Relaxed structures: amorphous As37Sb23S40

A learned potential made each cell by melting and quenching, and DFT then relaxed it at 0 K.

A cell of the glass, with its volume free (37 As, 40 S and 23 Sb atoms), relaxed in r2SCAN+rVV10:
100
Lattice="13.9346 0 0 0 13.9346 0 0 0 13.9346" pbc="T T T"
Sb 13.425 8.283 0.161
As 8.642 9.406 0.243
Sb 0.346 3.089 0.269
As 9.718 4.256 0.528
As 4.017 12.107 0.491
S 9.396 6.471 0.638
S 5.028 1.895 0.896
S 8.095 0.207 1.174
S 1.505 1.076 1.151
S 5.694 8.315 1.181
Sb 10.627 11.041 1.334
Sb 1.524 11.313 1.405
As 2.215 4.428 1.667
As 6.402 5.028 2.34
As 6.219 0.722 2.371
As 12.652 2.932 2.369
As 7.441 8.997 2.393
As 8.383 12.223 2.376
As 12.419 5.357 2.55
As 5.339 12.275 2.565
Sb 4.444 6.808 2.739
S 2.541 9.579 2.796
S 12.299 13.265 2.84
As 2.393 2.258 2.909
Sb 8.516 6.518 2.937
Sb 10.475 1.034 3.249
As 0.826 5.81 3.193
S 10.883 9.941 3.566
As 0.27 2.26 4.187
Sb 0.516 9.039 4.183
S 8.594 3.095 4.319
As 3.6 12.677 4.292
S 9.039 13.115 4.358
Sb 6.127 3.705 4.643
S 5.307 8.228 4.591
Sb 11.746 11.941 4.842
As 11.959 5.011 4.969
S 3.634 5.069 5
S 0.269 11.289 5.081
As 0.505 4.466 5.25
S 11.402 1.524 5.523
As 4.759 0.619 5.568
S 12.155 7.214 5.602
S 6.959 5.664 6.04
S 1.96 8.209 6.121
Sb 7.061 10.62 6.056
As 4.339 11.061 6.08
S 2.95 1.844 6.158
Sb 9.809 7.712 6.2
Sb 9.151 1.975 6.432
Sb 4.609 6.739 6.421
S 10.262 9.978 7.1
As 4.86 13.037 7.524
S 9.792 4.066 7.599
As 7.312 12.835 7.638
As 1.894 0.466 7.694
Sb 0.486 6.884 7.696
As 6.424 2.176 8.045
S 13.931 1.593 8.094
Sb 1.708 10.539 8.063
Sb 7.51 4.528 8.285
As 6.882 9.27 8.423
S 9.888 7.021 8.575
As 4.294 3.266 8.651
As 0.829 3.574 8.928
S 13.794 8.966 8.916
As 9.328 9.2 9.058
S 3.627 9.494 9.234
S 2.296 6.21 9.3
S 11.34 12.401 9.328
As 3.347 1.183 9.597
S 12.776 4.396 9.559
As 7.277 11.4 9.671
S 1.22 12.21 9.913
S 10.202 1.744 10.091
Sb 5.497 6.321 10.339
As 9.821 13.501 10.537
Sb 4.93 12.08 10.798
As 1.632 2.345 10.948
Sb 2.292 8.131 10.863
Sb 13.073 11.365 10.86
As 5.08 3.666 10.964
Sb 12.309 6.679 11.07
As 8.386 4.439 11.355
As 11.815 2.453 11.537
S 7.657 6.566 11.599
S 6.111 0.036 11.918
S 3.015 3.782 12.025
As 10.762 4.633 12.207
S 4.174 7.291 12.183
S 13.067 13.266 12.427
S 11.625 8.719 12.556
S 0.234 6.319 12.687
As 10.868 13.304 12.888
Sb 4.006 0.571 13.04
As 5.317 10.447 13.004
S 1.172 9.949 13.282
S 7.856 3.522 13.358
S 10.803 1.493 13.461
S 7.376 11.244 13.532

A cell of the glass, with its volume free (37 As, 40 S and 23 Sb atoms), relaxed in r2SCAN+rVV10:
100
Lattice="13.9959 0 0 0 13.9959 0 0 0 13.9959" pbc="T T T"
S 5.598 10.599 0.033
As 4.054 2.434 0.22
S 10.025 1.609 0.397
As 9.173 8.986 0.462
S 12.356 12.719 0.683
S 13.505 5.345 0.865
Sb 11.929 7.107 0.904
S 7.28 13.56 0.965
As 9.24 5.262 1.333
Sb 8.162 2.793 1.499
As 6.344 7.148 1.509
As 0.422 12.541 1.596
As 0.562 1.002 1.736
As 13.593 9.199 1.658
As 6.248 11.736 1.905
S 3.002 10.399 2.038
As 3.813 12.52 1.972
Sb 11.676 3.626 2.333
As 10.918 12.069 2.267
As 7.644 9.082 2.384
As 1.019 7.595 2.887
As 2.541 1.544 3.151
As 7.694 5.813 3.188
As 12.185 10.208 3.436
As 12.996 1.489 3.55
S 9.491 2.849 3.555
S 1.048 4.439 3.762
As 9.14 7.729 3.854
S 11.739 5.489 4.033
As 13.818 12.038 3.966
S 6.042 1.752 4.089
As 3.171 13.387 4.215
As 11.816 13.459 4.217
Sb 2.381 9.591 4.291
S 4.659 8.522 4.505
As 13.844 6.112 4.69
Sb 6.862 10.546 5.186
Sb 1.142 2.487 5.287
As 5.303 0.065 5.362
Sb 3.946 6.339 5.402
S 9.091 11.674 5.504
Sb 7.417 2.962 5.774
S 3.504 3.303 5.891
As 8.176 8.332 6.05
S 11.699 2.683 6.435
As 10.115 9.898 6.419
S 8.62 0.938 6.5
S 2.123 7.07 6.904
S 0.184 9.836 6.944
S 5.796 6.258 6.986
As 4.071 1.511 7.096
Sb 11.47 4.925 7.32
S 6.017 11.287 7.391
Sb 0.262 12.152 7.53
S 2.827 12.156 7.725
S 11.303 13.019 7.766
S 5.92 2.524 7.858
S 9.048 4.937 7.879
Sb 2.455 9.195 8.286
As 5.313 9.463 8.471
Sb 11.544 1.41 8.632
As 8.809 1.528 8.672
Sb 4.48 4.961 8.678
As 9.394 10.021 8.829
S 11.118 8.608 9.402
As 8.135 13.273 9.446
S 0.896 0.883 9.613
As 10.376 12.165 9.643
S 11.904 4.506 9.774
S 4.926 0.151 9.929
Sb 1.016 3.327 10.049
S 13.869 11.88 10.009
As 3.429 7.132 10.119
Sb 3.137 12.463 10.113
S 6.362 5.081 10.334
Sb 9.609 5.446 10.265
S 4.747 10.524 10.355
S 3.433 3.085 10.711
Sb 13.974 9.566 10.815
S 8.935 3.435 11.526
S 8.045 0.131 11.606
S 11.59 0.722 11.591
As 1.709 6.191 11.551
As 10.672 8.677 11.676
Sb 0.073 0.495 11.928
As 4.884 7.816 11.975
S 11.872 6.886 12.338
Sb 5.455 13.893 12.315
S 0.331 2.947 12.359
As 5.587 5.492 12.406
S 12.103 10.252 12.354
As 3.31 4.421 12.471
S 1.729 10.047 12.505
Sb 11.095 2.966 12.585
Sb 7.601 10.258 12.654
S 5.887 2.269 12.897
S 3.015 0.74 13.375
Sb 2.579 7.943 13.454
Sb 9.04 12.675 13.46
As 8.099 6.825 13.735

A cell of the glass, with its volume free (37 As, 40 S and 23 Sb atoms), relaxed in r2SCAN+rVV10:
100
Lattice="13.9173 0 0 0 13.9173 0 0 0 13.9173" pbc="T T T"
As 9.443 9.181 0.04
As 6.834 12.034 0.051
As 1.192 0.657 0.219
S 5.24 8.522 0.736
As 8.709 13.546 0.806
As 12.785 13.873 0.76
As 11.616 6.446 0.878
S 2.714 10.98 1.123
S 1.113 3.813 1.625
S 12.865 9.346 1.569
S 1.792 7.292 1.743
Sb 3.295 1.878 1.842
As 9.572 7.539 1.895
S 5.025 13.909 1.873
Sb 5.199 10.431 2.357
S 5.394 3.443 2.504
S 10.302 11.347 2.51
S 9.134 3.994 2.836
Sb 3.886 6.659 2.899
Sb 6.652 1.423 3.074
S 7.397 9.47 3.251
Sb 12.708 2.215 3.371
Sb 11.126 9.218 3.369
Sb 1.512 9.603 3.357
Sb 7.317 5.576 3.515
Sb 0.447 6.042 3.58
S 0.668 0.708 3.84
Sb 8.227 11.732 3.923
S 3.853 8.922 4.109
As 10.615 4.926 4.332
S 11.013 0.69 4.383
S 2.607 5.302 4.516
Sb 13.536 12.481 4.452
S 1.911 11.625 4.841
As 3.593 1.128 5.023
As 9.12 6.785 5.131
S 0.391 8.044 5.082
S 13.497 3.648 5.278
S 5.814 1.073 5.389
S 6.677 4.323 5.538
S 5.782 11.243 5.475
Sb 9.189 1.655 5.715
S 9.37 11.183 6.024
As 10.267 3.926 6.608
As 3.126 2.953 6.679
Sb 7.682 9.441 6.682
S 5.39 7.259 6.83
S 12.935 12.859 6.772
As 0.659 2.442 6.9
As 8.178 5.312 6.931
As 2.955 13.569 6.931
As 5.341 12.711 7.108
Sb 12.929 10.394 7.227
Sb 12.655 6.021 7.334
Sb 3.263 8.474 7.332
S 9.318 0.372 7.872
S 1.425 10.689 8.016
S 9.611 8.209 8.067
S 3.468 1.436 8.362
As 0.626 4.404 8.449
As 4.625 10.715 8.37
S 13.629 7.868 8.741
S 5.208 4.388 8.866
S 6.663 10 8.946
S 12.008 1.851 9.225
As 9.758 2.061 9.259
Sb 5.682 6.818 9.254
S 11.807 10.994 9.29
As 11.103 5.47 9.457
S 3.346 7.572 9.614
Sb 10.374 9.178 10.141
As 12.816 3.773 10.17
As 1.27 10.868 10.242
As 0.827 13.361 10.375
As 12.381 7.313 10.548
As 3.661 11.722 10.469
As 6.989 13.156 10.576
S 8.191 4.606 11.021
Sb 5.891 3.666 11.068
As 12.36 13.245 11.248
As 8.858 0.683 11.349
S 4.829 10.455 11.923
As 8.005 11.254 11.865
As 0.509 2.196 12.322
S 5.219 5.712 12.265
S 1.609 5.485 12.409
S 8.479 7.828 12.395
As 1.577 12.653 12.632
As 9.891 12.732 12.65
As 5.64 13.771 12.645
As 12.11 1.355 12.715
S 10.765 5.065 13.201
As 13.154 11.879 13.181
S 3.698 2.516 13.336
Sb 8.352 5.536 13.297
Sb 3.204 9.254 13.424
Sb 7.452 1.671 13.461
As 0.065 4.282 13.608
As 11.923 8.596 13.576
Sb 3.475 4.905 13.868

A cell of the glass, with its volume free (37 As, 40 S and 23 Sb atoms), relaxed in r2SCAN+rVV10:
100
Lattice="13.8599 0 0 0 13.8599 0 0 0 13.8599" pbc="T T T"
S 4.871 4.568 0.201
As 8.984 10.922 0.195
As 13.624 0.684 0.3
As 12.782 4.293 0.259
S 6.397 8.307 0.344
Sb 11.694 10.679 0.272
S 6.984 1.643 0.362
As 9.366 13.356 0.892
As 8.046 6.82 0.957
Sb 4.735 2.299 1.14
As 11.239 2.559 1.248
As 3.29 11.808 1.302
S 9.451 3.921 1.656
As 6.084 9.957 1.835
S 11.27 13.159 2.024
As 1.785 3.031 2.086
As 13.82 4.696 2.519
As 8.429 10.361 2.539
S 11.757 10.092 2.622
As 0.31 1.1 2.715
As 4.678 6.596 2.706
Sb 13.041 8.027 2.779
S 5.96 13.23 2.805
As 8.158 12.811 3.05
As 7.125 6.087 3.172
S 11.184 6.435 3.258
As 12.427 2.807 3.405
S 5.261 2.783 3.512
S 2.177 7.457 3.865
As 5.251 8.673 3.916
Sb 2.663 9.773 4.104
S 3.223 13.384 4.349
Sb 4.005 4.704 4.502
As 7.636 8.026 4.628
Sb 7.783 3.651 4.84
Sb 12.106 12.623 4.857
As 5.35 13.44 5.034
S 13.067 9.074 5.109
S 10.269 11.096 5.418
S 5.924 11.222 5.472
S 10.703 0.713 5.572
Sb 10.691 6.99 5.591
S 2.25 2.425 6.008
S 9.691 4.73 6.017
Sb 8.839 13.09 6.018
S 5.88 4.709 6.118
Sb 2.093 0 6.555
Sb 0.531 7.576 6.557
S 2.458 10.32 6.554
As 4.778 7.768 6.744
S 12.592 5.923 6.765
S 7.714 1.835 6.857
As 7.167 7.257 6.999
S 13.052 12.349 7.212
S 12.987 2.512 7.438
Sb 4.773 10.325 7.488
As 1.092 3.56 7.607
S 8.024 9.312 7.585
S 4.214 13.81 7.808
Sb 11.527 10.694 8.208
Sb 9.415 2.82 8.385
Sb 4.458 2.324 8.587
S 0.071 9.003 8.636
S 9.389 12.224 8.563
Sb 3.033 6.858 8.727
Sb 12.579 0.733 9.158
S 7.75 4.34 9.341
Sb 7.139 0.072 9.59
S 1.096 0.329 9.606
Sb 9.162 6.303 9.589
Sb 1.933 2.63 10.022
As 12.623 7.71 9.993
Sb 7.382 9.674 10.014
As 11.872 4.348 10.133
As 0.185 5.684 10.157
S 4.026 5.288 10.349
S 9.09 1.329 10.38
S 3.163 8.664 10.4
S 12.387 11.588 10.36
S 5.554 1.66 10.692
S 7.224 7.309 10.67
As 3.48 12.238 10.772
S 9.65 9.757 10.918
Sb 9.993 12.225 11.038
S 12.406 2.47 11.206
S 7.262 12.504 11.52
S 10.517 5.48 11.58
As 13.67 8.472 12.149
As 1.448 11.436 12.052
Sb 3.415 6.938 12.179
As 4.899 10.766 12.216
As 3.737 0.398 12.3
As 0.791 6.2 12.5
As 6.909 5.178 13.242
S 11.87 8.239 13.492
As 2.849 9.968 13.508
As 0.904 2.848 13.594
As 8.427 3.232 13.6
As 5.212 12.7 13.737
As 1.848 13.23 13.698

A cell of the glass, with its volume free (37 As, 40 S and 23 Sb atoms), relaxed in r2SCAN+rVV10:
100
Lattice="13.9132 0 0 0 13.9132 0 0 0 13.9132" pbc="T T T"
S 0.955 9.696 0.066
S 13.814 1.543 0.216
S 3.888 6.043 0.188
Sb 12.99 12.276 0.184
Sb 2.004 4.47 0.302
Sb 9.578 11.674 0.302
S 11.006 13.704 0.321
S 4.556 9.755 0.728
Sb 6.326 7.979 0.8
As 10.584 5.822 0.993
S 11.555 10.381 0.954
Sb 2.199 1.124 1.229
As 6.351 0.185 1.44
Sb 7.877 3.752 1.656
As 2.507 12.383 1.714
S 12.221 6.994 1.991
As 8.171 1.293 2.745
S 10.062 4.35 2.672
S 2.111 4.938 2.699
S 7.669 8.594 2.807
As 4.766 1.343 2.928
As 0.335 12.121 2.898
As 6.137 12.06 2.912
S 6.154 4.779 3.22
As 0.121 9.633 3.166
S 1.052 1.455 3.364
Sb 0.095 3.777 3.508
Sb 3.85 7.779 3.554
As 3.957 13.011 3.662
Sb 11.309 7.545 4.214
S 12.019 9.925 4.195
S 11.287 13.237 4.295
As 6.591 1.492 4.642
As 6.366 8.141 4.577
S 3.416 10 4.591
As 7.264 5.807 4.893
S 13.574 6.77 4.857
As 7.298 13.032 4.911
Sb 11.689 1.627 5.069
As 0.917 12.342 5.307
As 1.27 9.868 5.359
S 3.098 6.422 5.466
Sb 3.147 3.244 5.73
S 9.382 1.973 5.869
S 0.741 3.663 5.878
As 12.411 12.424 6.108
As 9.275 10.122 6.2
S 3.022 0.781 6.465
S 11.355 4.902 6.466
As 5.819 12.234 6.726
S 6.194 5.129 6.811
As 0.18 7.037 7.043
As 9.461 7.795 7.043
S 12.68 0.61 7.066
Sb 4.554 6.929 7.389
As 7.407 9.138 7.471
As 12.821 9.119 7.464
As 4.958 0.507 7.603
Sb 9.469 3.728 7.563
S 2.692 9.507 8.183
As 12.355 5.723 8.311
As 10.203 10.98 8.347
As 3.494 3.449 8.397
As 9.443 13.347 8.367
As 7.127 12.619 8.846
S 3.124 5.625 8.919
As 11.139 7.925 8.894
Sb 1.301 0.018 9
As 1.173 2.795 9.095
S 10.779 2.675 9.35
Sb 0.583 10.081 9.387
As 8.046 10.395 9.485
As 3.849 13.213 9.471
Sb 4.452 10.491 9.627
S 7.304 1.866 10.422
S 0.516 8.012 10.714
As 10.322 13.516 10.708
Sb 9.508 4.16 10.939
S 5.322 7.925 11.017
As 5.183 2.1 11.201
S 1.638 3.056 11.302
Sb 7.743 7.789 11.305
S 2.981 10.886 11.539
S 0.923 13.666 11.478
S 11.31 5.785 11.638
As 10.155 11.164 11.571
S 12.42 11.073 11.673
As 13.772 1.706 11.874
Sb 5.065 5.178 12.046
S 6.602 12.41 11.992
Sb 4.519 13.572 12.117
Sb 8.359 0.614 12.268
S 7.376 5.699 12.688
Sb 13.038 8.67 12.686
S 9.861 2.797 12.877
Sb 3.044 8.779 12.865
S 5.343 2.964 13.262
As 12.238 4.611 13.327
S 8.1 9.065 13.378
S 0.155 6.02 13.505

A cell of the glass, with its volume free (37 As, 40 S and 23 Sb atoms), relaxed in r2SCAN+rVV10:
100
Lattice="13.9499 0 0 0 13.9499 0 0 0 13.9499" pbc="T T T"
S 6.962 0.421 0.039
As 1.742 1.473 0.144
Sb 13.618 12.3 0.3
As 8.693 11.455 0.37
S 6.499 9.353 0.489
S 9.908 9.482 0.587
Sb 5.973 3.28 1.063
S 4.52 5.3 1.224
As 11.486 5.43 1.229
S 3.411 8.261 1.188
Sb 9.172 0.682 1.304
Sb 5.205 13.586 1.533
S 1.398 13.695 1.489
As 13.364 3.776 1.802
Sb 1.192 9.151 1.887
S 9.638 4.342 2.05
S 12.686 11.093 2.301
S 4.504 1.807 2.448
Sb 4.994 9.676 2.428
As 8.754 12.42 2.757
S 11.748 0.841 2.946
As 0.686 5.569 2.932
S 11.576 6.915 2.895
Sb 9.04 6.391 3.321
S 2.251 10.859 3.387
S 6.663 12.783 3.456
S 6.576 5.008 3.677
As 12.333 2.869 3.822
As 2.689 4.308 3.772
S 6.246 8.503 4.245
Sb 0.076 11.523 4.314
As 0.483 1.732 4.448
As 3.223 6.646 4.418
S 9.131 2.271 4.589
As 11.463 13.573 4.849
S 13.508 9.159 4.971
As 5.656 6.517 5.161
As 13.743 5.488 5.273
S 9.484 5.634 5.672
As 9.235 0.425 5.843
As 1.401 3.576 5.793
As 3.215 0.174 5.947
Sb 7.731 3.843 5.915
Sb 10.511 9.037 6.18
As 13.222 0.666 6.333
As 4.324 2.41 6.274
As 1.748 6.572 6.42
Sb 3.284 9.945 6.729
As 0.798 8.808 6.863
As 6.346 1.087 7.016
As 5.099 12.827 7.003
S 11.284 11.272 7.08
As 12.189 2.756 7.191
S 8.382 9.474 7.465
S 4.783 8.198 7.715
S 11.72 7.703 7.805
As 1.044 12.081 7.835
Sb 9.062 11.743 8.057
As 2.147 0.324 8.168
Sb 10.186 1.34 8.244
As 5.303 4.897 8.246
S 8.634 3.19 8.383
As 3.883 2.947 8.719
As 3.662 6.482 8.673
Sb 10.345 5.811 8.779
S 2.522 10.752 8.934
S 13.597 2.765 9.005
As 7.802 6.784 9.027
As 4.19 13.321 9.294
As 5.694 1.4 9.406
S 0.084 6.916 9.859
Sb 13.251 12.499 9.854
Sb 6.109 10.129 9.973
S 13.122 10.045 10.113
S 9.729 11.669 10.429
As 7.044 4.971 10.536
Sb 10.577 9.361 10.647
Sb 1.431 5.064 10.65
Sb 12.05 3.15 10.904
As 7.845 8.299 10.96
S 10.756 6.238 11.237
S 4.242 9.231 11.319
S 1.124 12.865 11.492
Sb 0.685 8.597 11.647
S 6.55 11.813 11.725
As 0.729 1.166 11.829
S 12.429 1.022 12.119
Sb 9.2 4.603 12.232
As 6.317 6.754 12.221
S 13.761 4.202 12.333
Sb 4.51 3.043 12.449
S 2.606 6.352 12.431
S 3.613 0.786 12.895
As 11.577 9.969 13.115
Sb 4.845 10.767 13.136
S 12.795 8.055 13.273
S 7.826 5.987 13.73
S 1.387 10.581 13.817
S 10.344 12.987 13.833
As 2.764 4.582 13.943
